Relaxed structures: Pnma Ni2Si(001) on Pm-3m K3OI(100)

6 cells of Ni2Si(001) on 4 of K3OI(100), with [010] along [011]; the film is strained by +0.9% and +0.5% in the plane and −0.3% along its normal. The learned potential PET-MAD placed the film on the substrate, for up to three pairs of terminations. DFT then relaxed up to 6 Å on each side of the interface, with the rest of the substrate held and the rest of the film rigid, and the same atoms of each slab alone.

The interface (16 I, 48 K, 96 Ni, 16 O and 48 Si atoms), relaxed in r2SCAN+rVV10:
224
Lattice="5.2581 5.2581 0 -10.5163 10.5163 0 0 0 48" pbc="T T F"
K -2.627 2.629 7.22
K -7.885 7.887 7.22
K -2.627 7.887 7.22
K -7.885 13.146 7.22
I -0.005 5.26 7.311
I 5.254 5.26 7.311
I -5.263 10.518 7.311
I -0.005 10.518 7.311
O -2.624 2.631 9.747
O -7.883 7.889 9.747
O -2.624 7.889 9.747
O -7.883 13.147 9.747
K 0.012 2.636 9.805
K -2.634 5.259 9.81
K 2.624 5.259 9.81
K -5.247 7.894 9.805
K 0.012 7.894 9.805
K -7.893 10.517 9.81
K -2.634 10.517 9.81
K -5.247 13.152 9.805
I 0 0 12.403
K -2.629 2.629 12.403
K 2.629 2.629 12.403
I -5.258 5.258 12.403
I 0 5.258 12.403
K -7.887 7.887 12.403
K -2.629 7.887 12.403
I -5.258 10.516 12.403
O -2.629 2.629 15.032
K 0 2.629 15.032
O 2.629 2.629 15.032
K -2.629 5.258 15.032
K 2.629 5.258 15.032
O -7.887 7.887 15.032
K -5.258 7.887 15.032
O -2.629 7.887 15.032
K 0 7.887 15.032
K -7.887 10.516 15.032
K -2.629 10.516 15.032
K -5.258 13.145 15.032
I 0 0 17.661
K -2.629 2.629 17.661
K 2.629 2.629 17.661
I -5.258 5.258 17.661
I 0 5.258 17.661
K -7.887 7.887 17.661
K -2.629 7.887 17.661
I -5.258 10.516 17.661
O -2.629 2.629 20.29
K 0 2.629 20.29
O 2.629 2.629 20.29
K -2.629 5.258 20.29
K 2.629 5.258 20.29
O -7.887 7.887 20.29
K -5.258 7.887 20.29
O -2.629 7.887 20.29
K 0 7.887 20.29
K -7.887 10.516 20.29
K -2.629 10.516 20.29
K -5.258 13.145 20.29
I -0.03 5.297 22.811
I 5.253 5.26 22.786
I -5.229 5.237 22.887
K -7.847 7.882 22.883
K -2.627 7.874 22.942
K 2.558 7.949 22.892
I -5.268 10.553 22.86
K -7.837 13.071 22.856
K -0.047 2.707 25.171
K 2.652 5.281 25.172
O -7.928 7.935 25.413
O 2.502 2.735 25.455
O -2.625 7.883 25.546
K -2.587 10.5 25.502
K -5.344 13.226 25.523
K -5.236 8.133 25.563
K -8.232 10.588 25.63
K -2.672 5.155 25.667
K 0.087 7.724 25.696
O 2.743 7.761 25.661
Ni -2.48 12.995 27.219
Ni 2.254 3.008 27.263
Ni -2.688 7.956 27.41
Ni -2.141 2.145 27.497
Ni -5.614 5.638 27.934
Ni -6.481 11.74 28.085
Si 0.014 2.696 28.323
Si 2.572 5.252 28.323
Si -0.866 8.779 28.438
Si -6.944 9.556 28.382
Si -4.295 12.219 28.378
Si -3.497 6.139 28.452
Ni -1.76 4.446 28.726
Ni 0.827 7.036 28.735
Ni -5.344 7.907 28.726
Ni -2.637 10.618 28.715
Ni -8.881 11.539 28.746
Ni -6.262 14.142 28.728
Ni -0.838 0.845 29.435
Ni -4.226 4.239 29.531
Ni -1.644 6.924 29.516
Ni -5.037 10.309 29.547
Ni 1.724 3.546 29.592
Ni -7.868 7.877 29.636
Si -3.415 8.69 29.652
Si -2.626 2.643 29.789
Si -9.715 9.724 29.845
Si -0.037 5.309 29.887
Si -6.277 6.287 30
Si -7.233 12.506 30.008
Ni -7.511 10.234 30.545
Ni -4.963 12.78 30.546
Ni -0.532 3.153 30.602
Ni 2.118 5.804 30.602
Ni -4.051 6.649 30.627
Ni -1.376 9.323 30.623
Ni 1.21 1.422 31.195
Ni 3.852 4.061 31.189
Ni -2.259 4.942 31.17
Ni 0.331 7.533 31.173
Ni -5.82 8.409 31.182
Ni -3.137 11.09 31.18
Si -0.996 1.008 31.764
Si -4.455 4.47 31.805
Si -1.874 7.146 31.804
Si -5.345 10.616 31.783
Si 1.651 3.621 31.86
Si -8.004 8.016 31.865
Ni -2.604 2.619 32.134
Ni -3.497 8.77 32.086
Ni 0.043 5.23 32.179
Ni -6.069 6.083 32.213
Ni -9.605 9.619 32.156
Ni -6.953 12.226 32.199
Ni -0.093 2.708 33.041
Ni 2.563 5.363 33.04
Ni -3.577 6.224 33.041
Ni -0.954 8.849 33.04
Ni -7.082 9.741 33.029
Ni -4.47 12.352 33.029
Si -1.688 4.332 33.379
Si 0.941 6.961 33.379
Si -5.194 7.838 33.379
Si -2.565 10.467 33.379
Si -8.699 11.343 33.379
Si -6.07 13.972 33.379
Ni -0.368 0.377 34.032
Ni 2.261 3.006 34.032
Ni -3.874 3.883 34.032
Ni -1.245 6.512 34.032
Ni -7.379 7.388 34.032
Ni -4.75 10.017 34.032
Ni -2.122 2.133 34.641
Ni 0.507 4.762 34.641
Ni -5.628 5.638 34.641
Ni -2.999 8.267 34.641
Ni -9.133 9.143 34.641
Ni -6.504 11.773 34.641
Si 0.063 2.583 35.295
Si 2.692 5.212 35.295
Si -3.443 6.088 35.295
Si -0.814 8.717 35.295
Si -6.948 9.594 35.295
Si -4.319 12.223 35.295
Ni -1.823 4.45 35.66
Ni 0.806 7.079 35.66
Ni -5.328 7.956 35.66
Ni -2.699 10.585 35.66
Ni -8.834 11.461 35.66
Ni -6.205 14.09 35.66
Ni -0.809 0.819 36.49
Ni 1.82 3.448 36.49
Ni -4.315 4.324 36.49
Ni -1.686 6.953 36.49
Ni -7.82 7.829 36.49
Ni -5.191 10.458 36.49
Si -2.7 2.703 36.885
Si -0.07 5.332 36.885
Si -6.205 6.208 36.885
Si -3.576 8.837 36.885
Si -9.71 9.714 36.885
Si -7.081 12.343 36.885
Ni -0.5 3.134 37.517
Ni 2.129 5.763 37.517
Ni -4.005 6.64 37.517
Ni -1.376 9.269 37.517
Ni -7.511 10.145 37.517
Ni -4.882 12.774 37.517
Ni 1.259 1.374 38.071
Ni 3.888 4.003 38.071
Ni -2.246 4.88 38.071
Ni 0.383 7.509 38.071
Ni -5.752 8.385 38.071
Ni -3.123 11.014 38.071
Si -0.957 0.964 38.749
Si 1.672 3.593 38.749
Si -4.462 4.469 38.749
Si -1.833 7.098 38.749
Si -7.968 7.975 38.749
Si -5.339 10.604 38.749
Ni -2.529 2.536 39.182
Ni 0.1 5.165 39.182
Ni -6.034 6.042 39.182
Ni -3.405 8.671 39.182
Ni -9.54 9.547 39.182
Ni -6.911 12.176 39.182
Ni -0.082 2.718 39.97
Ni 2.547 5.348 39.97
Ni -3.587 6.224 39.97
Ni -0.958 8.853 39.97
Ni -7.093 9.729 39.97
Ni -4.463 12.358 39.97
Si -1.728 4.365 40.343
Si 0.901 6.994 40.343
Si -5.234 7.871 40.343
Si -2.604 10.5 40.343
Si -8.739 11.376 40.343
Si -6.11 14.005 40.343
Ni -0.368 0.376 40.806
Ni 2.261 3.005 40.806
Ni -3.873 3.881 40.806
Ni -1.244 6.51 40.806
Ni -7.379 7.387 40.806
Ni -4.75 10.016 40.806

The strained slab of Pnma Ni2Si(001) alone (96 Ni and 48 Si atoms), relaxed in r2SCAN+rVV10:
144
Lattice="5.2581 5.2581 0 -10.5163 10.5163 0 0 0 26.88" pbc="T T F"
Ni -2.168 2.181 6.973
Ni 0.464 4.813 6.973
Ni -5.671 5.692 6.978
Ni -3.047 8.316 6.977
Ni -9.184 9.194 6.966
Ni -6.55 11.829 6.968
Si -0.014 2.658 7.409
Si 2.619 5.284 7.409
Si -3.514 6.159 7.409
Si -0.892 8.795 7.41
Si -7.032 9.678 7.41
Si -4.396 12.299 7.41
Ni -1.888 4.533 7.812
Ni 0.737 7.165 7.812
Ni -5.402 8.047 7.812
Ni -2.768 10.671 7.813
Ni -8.901 11.545 7.812
Ni -6.273 14.175 7.813
Ni -0.83 0.847 8.613
Ni 1.797 3.475 8.613
Ni -4.337 4.351 8.613
Ni -1.707 6.982 8.613
Ni -7.846 7.863 8.611
Ni -5.217 10.49 8.611
Si -2.761 2.775 9.02
Si -0.131 5.405 9.02
Si -6.271 6.287 9.023
Si -3.641 8.914 9.022
Si -9.769 9.785 9.019
Si -7.142 12.415 9.02
Ni -0.542 3.187 9.696
Ni 2.087 5.816 9.695
Ni -4.049 6.693 9.693
Ni -1.419 9.323 9.695
Ni -7.553 10.199 9.698
Ni -4.925 12.827 9.697
Ni 1.202 1.443 10.273
Ni 3.831 4.072 10.273
Ni -2.303 4.949 10.273
Ni 0.326 7.577 10.273
Ni -5.809 8.454 10.274
Ni -3.18 11.084 10.274
Si -1.008 1.023 10.895
Si 1.621 3.652 10.895
Si -4.514 4.529 10.894
Si -1.885 7.158 10.894
Si -8.02 8.035 10.895
Si -5.39 10.664 10.895
Ni -2.611 2.628 11.28
Ni 0.018 5.257 11.28
Ni -6.116 6.133 11.28
Ni -3.487 8.762 11.28
Ni -9.623 9.639 11.28
Ni -6.993 12.268 11.28
Ni -0.1 2.743 12.136
Ni 2.529 5.373 12.136
Ni -3.605 6.249 12.136
Ni -0.976 8.877 12.136
Ni -7.111 9.754 12.137
Ni -4.481 12.383 12.137
Si -1.717 4.363 12.483
Si 0.912 6.992 12.483
Si -5.223 7.869 12.483
Si -2.593 10.498 12.483
Si -8.728 11.374 12.483
Si -6.099 14.003 12.483
Ni -0.397 0.408 13.136
Ni 2.232 3.037 13.136
Ni -3.903 3.914 13.136
Ni -1.273 6.543 13.136
Ni -7.408 7.419 13.136
Ni -4.779 10.048 13.136
Ni -2.151 2.164 13.745
Ni 0.478 4.793 13.745
Ni -5.656 5.669 13.745
Ni -3.027 8.298 13.745
Ni -9.162 9.174 13.745
Ni -6.533 11.804 13.745
Si 0.034 2.614 14.399
Si 2.663 5.243 14.399
Si -3.471 6.119 14.399
Si -0.843 8.748 14.399
Si -6.977 9.625 14.399
Si -4.348 12.254 14.399
Ni -1.852 4.481 14.764
Ni 0.778 7.11 14.764
Ni -5.357 7.987 14.764
Ni -2.728 10.616 14.764
Ni -8.862 11.492 14.764
Ni -6.233 14.121 14.764
Ni -0.838 0.85 15.594
Ni 1.791 3.479 15.594
Ni -4.343 4.355 15.594
Ni -1.714 6.984 15.594
Ni -7.849 7.86 15.594
Ni -5.22 10.489 15.594
Si -2.728 2.734 15.988
Si -0.099 5.363 15.988
Si -6.234 6.239 15.988
Si -3.605 8.868 15.988
Si -9.739 9.745 15.988
Si -7.11 12.374 15.988
Ni -0.529 3.165 16.621
Ni 2.1 5.794 16.621
Ni -4.034 6.671 16.621
Ni -1.405 9.3 16.621
Ni -7.54 10.176 16.621
Ni -4.91 12.805 16.621
Ni 1.23 1.405 17.174
Ni 3.86 4.034 17.174
Ni -2.275 4.911 17.174
Ni 0.354 7.54 17.174
Ni -5.78 8.416 17.174
Ni -3.151 11.045 17.174
Si -0.986 0.995 17.852
Si 1.643 3.624 17.852
Si -4.491 4.5 17.852
Si -1.862 7.13 17.852
Si -7.996 8.006 17.852
Si -5.367 10.635 17.852
Ni -2.558 2.567 18.286
Ni 0.071 5.196 18.286
Ni -6.063 6.073 18.286
Ni -3.434 8.702 18.286
Ni -9.569 9.578 18.286
Ni -6.939 12.207 18.286
Ni -0.11 2.749 19.074
Ni 2.519 5.379 19.074
Ni -3.616 6.255 19.074
Ni -0.987 8.884 19.074
Ni -7.121 9.76 19.074
Ni -4.492 12.389 19.074
Si -1.757 4.396 19.447
Si 0.872 7.025 19.447
Si -5.262 7.902 19.447
Si -2.633 10.531 19.447
Si -8.768 11.407 19.447
Si -6.139 14.036 19.447
Ni -0.397 0.407 19.91
Ni 2.232 3.036 19.91
Ni -3.902 3.912 19.91
Ni -1.273 6.541 19.91
Ni -7.408 7.418 19.91
Ni -4.779 10.047 19.91
